Relaxed crystal structures

HfTiO4 (P-421m), relaxed in r2SCAN:
{"group": "P-42_1m", "cell": {"a": 4.718, "c": 6.183}, "sites": [["Ti", "2c", 0, 0.5, 0.1183], ["Hf", "2c", 0, 0.5, 0.6284], ["O", "4e", 0.3011, 0.8011, 0.1117], ["O", "4e", 0.3095, 0.8095, 0.6374]]}

HfTiO4 (Cmmm), relaxed in r2SCAN:
{"group": "Cmmm", "cell": {"a": 6.633, "b": 6.691, "c": 3.101}, "sites": [["Ti", "2a", 0, 0, 0], ["Hf", "2c", 0.5, 0, 0.5], ["O", "4g", 0.295, 0, 0], ["O", "4j", 0, 0.1871, 0.5]]}

ZnAlPS (R3m), relaxed in r2SCAN:
{"group": "R3m", "cell": {"a": 3.847, "c": 18.768}, "sites": [["Zn", "3a", 0, 0, 0], ["Al", "3a", 0, 0, 0.4977], ["P", "3a", 0, 0, 0.1243], ["S", "3a", 0, 0, 0.6207]]}

ZnAlPS (Pmm2), relaxed in r2SCAN:
{"group": "Pmm2", "cell": {"a": 3.849, "b": 3.864, "c": 5.385}, "sites": [["Zn", "1a", 0, 0, 0], ["P", "1b", 0, 0.5, 0.2338], ["Al", "1d", 0.5, 0.5, 0.4743], ["S", "1c", 0.5, 0, 0.725]]}

Ag2AlBSe4 (I-4), relaxed in r2SCAN:
{"group": "I-4", "cell": {"a": 5.87, "c": 10.145}, "sites": [["Ag", "2a", 0, 0, 0], ["Ag", "2c", 0, 0.5, 0.25], ["Al", "2b", 0, 0, 0.5], ["B", "2d", 0, 0.5, 0.75], ["Se", "8g", 0.191, 0.2773, 0.635]]}
